Relaxed surfaces of AgReO4 (I41/a)

Miller indices refer to the conventional cell with roughly a = 5.3 Å, c = 11.8 Å. A slab's termination, or an adsorbate's site, needn't be the most stable one. Unless it was free, the lattice is the bulk crystal's, which may come from another functional.

A (101) slab (6 Ag, 24 O and 6 Re atoms), relaxed in r2SCAN+rVV10:
36
Lattice="5.3021 0 0 -2.651 6.3297 0 0 0 27.7602" pbc="T T F"
O -0.091 2.069 7.22
Ag 1.331 0.172 7.553
O 3.471 4.251 7.574
O 0.738 5.119 8.122
Re 4.091 2.811 8.306
O 2.751 1.727 8.566
O -0.117 0.383 9.499
Re 1.36 5.443 9.695
O -0.45 3.182 9.83
O 2.168 4.05 10.358
O 0.053 5.973 10.722
Ag 1.382 1.749 10.865
Ag -1.292 4.286 12.035
O 2.532 6.32 12.207
O 3.235 1.994 12.569
O 0.583 2.821 12.945
Re 3.968 0.588 13.289
O 0.083 5.723 13.544
O 2.568 4.383 14.216
Re 1.334 3.189 14.471
O 4.719 0.956 14.815
O 2.068 1.783 15.192
O 0.119 3.786 15.554
Ag -1.359 5.821 15.726
Ag 3.92 2.028 16.895
O 2.598 4.133 17.039
O 0.483 6.056 17.402
O 0.45 0.594 17.931
Re 1.291 4.664 18.066
O 0.117 3.393 18.261
O 2.551 2.05 19.194
Re 1.211 0.966 19.454
O 1.913 4.988 19.638
Ag -1.331 3.605 20.208
O -0.82 5.855 20.187
O 0.091 1.708 20.54

A (112) slab (8 Ag, 32 O and 8 Re atoms), relaxed in r2SCAN+rVV10:
48
Lattice="6.8624 0 0 0 7.4983 0 0 0 27.3469" pbc="T T F"
O 1.565 0.838 7.185
O 4.675 0.367 8.023
O 0 6.166 8.397
O 4.253 5.1 8.572
Re 1.713 1.098 8.852
Re 5.24 6.501 8.906
O 2.715 2.523 9.075
Ag 5.072 2.754 9.06
Ag 1.842 4.851 9.088
O 0.132 1.456 9.509
O 2.401 7.189 9.63
O 6.474 4.319 10.424
O 5.196 6.885 10.613
O 2.508 4.245 11.331
O 4.689 2.479 11.513
O 2.095 1.454 11.821
Ag 6.547 0.922 12.043
Ag 3.111 6.606 12.021
Re 3.107 2.829 12.142
Re 6.532 4.686 12.121
O 0.678 6.087 12.338
O 4.954 5.031 12.76
O 0.321 3.303 12.948
O 4.426 0.608 13.496
O 3.154 3.141 13.851
O 0.397 0.446 14.399
O 2.626 6.216 14.586
O 0.039 5.16 15.009
Re 4.473 0.92 15.205
Re 1.048 6.561 15.226
Ag 1.033 2.827 15.304
Ag 4.469 4.642 15.326
O 5.486 2.295 15.526
O 2.891 1.27 15.834
O 5.072 7.003 16.016
O 2.384 4.362 16.734
O 1.106 6.928 16.923
O 5.18 4.059 17.717
O 0.586 2.293 17.838
Ag 2.508 0.995 18.287
O 4.865 1.226 18.272
Ag 5.738 6.397 18.259
Re 2.34 4.746 18.441
Re 5.867 2.652 18.495
O 3.327 6.147 18.775
O 0.718 5.082 18.95
O 2.905 3.382 19.324
O 6.015 2.911 20.162

A (123) slab (12 Ag, 48 O and 12 Re atoms), relaxed in r2SCAN+rVV10 with the first 28 atoms held:
72
Lattice="6.8624 0 0 -2.0483 11.6775 0 0 0 28.2024" pbc="T T F"
Ag 2.074 3.975 11.833
O 2.707 6.463 11.991
O 2.825 11.358 12.178
Ag 5.506 2.169 12.337
O 3.082 1.774 12.705
Re 2.074 0.364 12.841
O 5.039 9.735 12.827
O 5.564 6.569 12.877
O -0.032 4.031 13.309
Re 3.457 10.236 13.345
O 0.492 0.864 13.359
O 2.45 8.826 13.481
Ag 0.026 8.43 13.849
O 0.659 10.919 14.008
O 2.825 4.136 14.195
Ag 3.457 6.625 14.353
O 1.033 6.229 14.721
O 5.039 2.513 14.843
Re 0.026 4.819 14.857
O 3.515 11.024 14.893
O 4.782 8.487 15.325
Re 3.457 3.014 15.361
O 5.306 5.32 15.375
O 2.45 1.604 15.498
Ag 0.026 1.208 15.865
O 0.659 3.697 16.024
O 0.776 8.592 16.211
Ag 1.409 11.08 16.37
O 4.275 2.402 7.215
O 0.352 2.098 8.052
Ag 0.865 4.626 8.62
O 5.486 4.455 8.664
Re 4.389 3.103 8.753
O 2.535 0.61 8.863
O 2.808 3.686 9.216
O 1.941 6.781 9.248
Re 0.922 1.07 9.301
O 4.724 11.317 9.387
O 4.958 1.919 9.915
Ag 2.29 11.232 9.859
O 4.898 6.888 10.173
Ag -1.403 9.301 10.429
O 3.045 8.989 10.573
O 0.895 1.997 10.784
Re 2.07 7.553 10.777
O 0.277 5.314 10.896
Re 5.517 5.77 11.335
O 0.496 8.131 11.253
O -0.015 11.209 11.316
O 4.53 4.341 11.452
O -1.047 10.714 16.75
O 3.498 3.846 16.887
O 2.987 6.925 16.95
Re 4.828 9.285 16.867
O 3.207 9.741 17.307
O 4.637 1.38 17.418
Re 1.413 7.502 17.426
O 0.438 6.066 17.63
Ag 4.886 5.755 17.773
O -1.414 8.167 18.029
O 0.573 1.458 18.287
Ag 1.194 3.823 18.344
O 5.622 3.738 18.816
Re 4.61 2.307 18.901
O 1.543 8.274 18.955
O 0.676 11.37 18.987
O 2.997 2.768 19.339
Re 1.142 0.275 19.449
O 4.86 10.6 19.539
Ag 2.619 10.429 19.583
O 5.18 1.279 20.15
O 1.257 0.976 20.988

A (213) slab (12 Ag, 48 O and 12 Re atoms), relaxed in r2SCAN+rVV10 with the first 32 atoms held:
72
Lattice="6.8624 0 0 2.0483 11.6775 0 0 0 27.5629" pbc="T T F"
O 2.348 6.56 11.426
Ag 5.147 9.93 11.513
O 2.723 9.402 11.623
O 6.996 8.285 11.711
O 4.681 1.704 11.819
O 2.091 0.587 11.907
Ag 6.53 0.058 12.017
O 2.466 3.428 12.105
O 5.205 6.191 12.238
Re 3.099 1.864 12.521
Re 6.53 3.669 13.025
O 6.472 11.019 13.309
O 7.163 2.105 13.442
Ag 3.099 5.475 13.529
O 7.537 4.946 13.639
O 4.948 3.829 13.728
O 4.681 8.926 13.835
O 2.091 7.809 13.924
Ag 6.53 7.28 14.033
O 2.466 10.65 14.121
O 3.157 1.736 14.254
Re 3.099 9.086 14.538
Re 6.53 10.891 15.042
O 4.424 6.564 15.325
Ag 1.05 1.019 15.546
O 7.163 9.327 15.458
O 5.489 0.491 15.655
O 4.948 11.051 15.744
O 6.905 3.354 15.94
O 2.632 4.471 15.852
Ag 4.481 2.825 16.05
O 7.28 6.195 16.137
O 1.373 1.333 7.258
O 5.983 9.709 7.747
O 8.653 10.615 7.818
O 4.522 0.795 8.048
Ag 3.7 9.272 8.284
Re 7.063 10.862 8.453
Re 1.577 1.17 8.934
O 1.687 8.259 9.288
O 4.325 11.303 9.337
O 2.583 2.499 9.49
Ag 4.982 2.682 9.548
O 6.887 1.313 9.717
O 4.242 4.987 9.809
O 6.824 6.087 9.85
O 4.599 7.783 9.963
Ag 1.755 4.601 10.107
O 7.102 10.679 10.196
Re 5.224 6.252 10.491
Re 1.712 8.126 11.005
O 6.457 3.803 11.295
O 3.171 8.953 16.268
Re 1.054 4.629 16.558
Re 4.404 6.503 17.072
O 2.526 2.076 17.366
Ag 7.873 8.154 17.456
O 5.029 4.972 17.6
O 2.804 6.668 17.713
O 5.387 7.769 17.753
O 2.741 11.442 17.846
Ag 4.646 10.073 18.015
O 7.045 10.256 18.073
O 5.303 1.452 18.226
O 1.079 4.497 18.275
Re 8.051 11.585 18.629
Re 2.566 1.893 19.11
Ag 5.928 3.484 19.278
O 3.058 0.283 19.515
O 0.975 2.14 19.744
O 3.645 3.046 19.816
O 8.256 11.422 20.305

A (110) slab (12 Ag, 48 O and 12 Re atoms), relaxed in r2SCAN+rVV10:
72
Lattice="6.8624 0 0 -1.3306 12.5606 0 0 0 26.6826" pbc="T T F"
O 4.854 2.071 7.262
O 1.933 8.679 7.481
O 0.955 6.116 7.938
O -0.84 8.286 8.062
O 2.61 12.274 8.345
Re 0.801 7.783 8.387
Re 4.105 1.404 8.632
Ag 2.129 4.384 8.668
O 2.512 2.133 8.851
Ag 4.738 9.804 8.943
O 4.442 4.348 9.101
O 0.345 10.579 9.196
O 5.157 1.654 10.023
O 0.18 4.098 10.076
O 1.23 7.932 10.081
O 3.022 10.33 10.189
Ag 0.686 1.577 10.433
Re 5.459 4.704 10.446
Re 1.412 10.961 10.49
O 5.511 6.442 10.641
Ag 3.533 7.787 10.652
O 2.72 0.108 10.828
O 2.729 5.507 11.002
O 5.461 11.818 10.961
O 4.892 3.921 11.894
O 0.829 10.156 11.911
O 1.991 3.004 12.028
O 4.811 9.295 12.03
Ag 4.132 1.584 12.338
Ag 0.017 7.83 12.312
Re 2.053 4.705 12.387
Re 4.843 11.013 12.356
O 0.464 5.357 12.674
O 3.27 11.654 12.728
O 6.592 1.354 12.831
O 2.433 7.579 12.892
O -0.987 11.281 13.727
O 3.047 4.946 13.788
O 2.312 0.942 13.945
O 5.039 7.206 13.891
Re 0.724 1.594 14.232
Ag 5.507 4.716 14.282
Re 3.465 7.847 14.263
Ag 1.428 11.03 14.308
O 0.786 3.295 14.591
O 3.498 9.565 14.589
O 4.747 2.378 14.725
O 0.617 8.704 14.708
O 0.048 0.793 15.617
O 2.847 7.042 15.658
O 0.057 6.191 15.791
Ag 4.775 11.073 15.967
O 2.798 12.418 15.978
Re 0.034 7.899 16.129
Re 4.18 1.595 16.173
Ag 2.091 4.723 16.186
O 5.286 8.53 16.43
O 2.597 2.202 16.543
O 0.216 10.928 16.538
O 4.482 4.645 16.596
O 1.101 8.281 17.423
O 5.197 1.952 17.518
Ag 3.57 9.056 17.676
O 0.264 4.167 17.768
Ag 0.648 1.916 17.951
Re 5.534 4.896 17.987
Re 0.645 11.077 18.233
O 5.699 6.586 18.274
O 2.286 10.574 18.557
O 1.821 0.183 18.681
O -0.487 10.181 19.138
O 4.785 4.229 19.357

A (211) slab (10 Ag, 40 O and 10 Re atoms), relaxed in r2SCAN+rVV10:
60
Lattice="6.8624 0 0 0.7176 10.1391 0 0 0 27.9595" pbc="T T F"
O 5.071 3.511 7.418
O 3.775 1.078 8.006
Re 4.026 2.724 8.5
O 2.522 3.609 8.478
O 6.792 1.568 8.713
Ag 3.477 9.441 9.157
O 1.193 9.02 9.535
Ag 2.016 5.364 9.778
O 4.694 2.832 10.129
O 2.181 1.285 10.327
Re 0.542 1.876 10.27
O 6.876 6.584 10.268
O 5.387 8.974 10.432
O 0.552 3.594 10.594
Re 6.966 8.279 10.651
O 2.882 7.319 10.862
Ag 5.496 4.765 11.398
O 6.474 1.012 11.478
Ag 4.088 1.134 11.895
O 3.11 4.79 11.932
O 0.644 8.488 12.294
Re 3.498 7.622 12.466
O 5.096 6.943 12.577
O 3.554 9.339 12.724
O 1.991 2.351 12.833
Re 2.089 4.054 13.14
O 0.526 4.806 13.07
O 4.848 3.074 13.226
Ag 0.659 0.359 13.658
O 2.507 6.925 13.705
O 5.073 0.441 14.255
Ag 6.921 7.007 14.302
O 2.732 4.292 14.733
Re 5.491 3.312 14.82
O 0.191 2.56 14.889
O 5.589 5.015 15.126
O 4.744 8.166 15.235
O 2.484 0.423 15.382
Re 4.799 9.884 15.494
O 0.791 9.018 15.665
O 4.47 2.576 16.027
Ag 3.492 6.233 16.064
O 1.106 6.354 16.481
Ag 2.084 2.601 16.561
O 4.698 0.047 17.097
Re 1.332 9.226 17.309
O 7.029 3.773 17.366
O 2.911 8.532 17.528
O 5.399 6.081 17.632
O 0.704 0.783 17.692
Re 7.038 5.49 17.69
O 2.886 4.534 17.831
Ag 5.564 2.002 18.181
O 7.104 8.485 18.424
Ag 4.821 8.065 18.803
O 0.788 5.798 19.246
O 5.058 3.758 19.481
Re 3.554 4.643 19.46
O 3.805 6.288 19.954
O 2.509 3.856 20.542

A (114) slab (10 Ag, 40 O and 10 Re atoms), relaxed in r2SCAN+rVV10 with the first 28 atoms held:
60
Lattice="7.4983 0 0 3.7491 9.4478 0 0 0 28.0352" pbc="T T F"
O 4.344 1.367 11.652
O 8.915 5.982 11.735
O 6.081 7.483 11.738
O 6.904 2.651 11.822
O 1.28 0.606 12.235
O 4.207 5.438 12.152
Re 4.686 8.351 12.307
Ag 8.436 8.351 12.307
Ag 2.812 2.139 13.447
Re 6.561 2.139 13.447
O 6.218 0.437 13.519
O 7.041 5.052 13.602
O 4.344 7.84 13.933
O 5.166 3.007 14.016
O 2.332 4.508 14.019
O 6.904 9.123 14.103
O 7.956 2.463 14.433
O 8.778 7.078 14.516
Ag 4.686 5.375 14.588
Re 8.436 5.375 14.588
Re 6.561 8.612 15.728
Ag 10.31 8.612 15.728
O 6.218 6.909 15.8
O 3.292 2.076 15.883
O 8.093 4.864 16.213
O 1.417 0.031 16.297
O 6.081 1.532 16.3
O 3.155 6.147 16.383
O 7.027 8.107 7.254
Re 6.682 7.896 8.903
O 3.408 1.577 9.004
Ag 10.365 8.221 9.051
O 6.454 6.206 9.165
O 5.205 8.784 9.29
O 6.206 1.157 9.425
O 3.079 5.807 9.533
O 8.089 8.419 9.819
Ag 1.073 1.69 10.047
Re 4.747 1.913 10.035
O 4.992 3.622 10.03
O 2.369 3.485 11.038
Re 2.818 5.169 11.112
Ag 6.543 5.066 11.226
O 3.27 8.038 11.357
O 7.977 8.925 16.678
Ag 8.453 2.449 16.809
Re 4.68 2.346 16.923
O 5.129 4.03 16.997
O 2.506 3.893 18.005
Re 2.751 5.602 18
Ag 6.425 5.825 17.988
O 10.656 8.544 18.217
O 4.42 1.708 18.502
O 8.791 6.357 18.61
O 6.042 8.178 18.745
O 1.044 1.309 18.87
O 4.09 5.937 19.031
Ag 8.38 8.741 18.984
Re 4.565 9.067 19.132
O 4.22 8.855 20.781
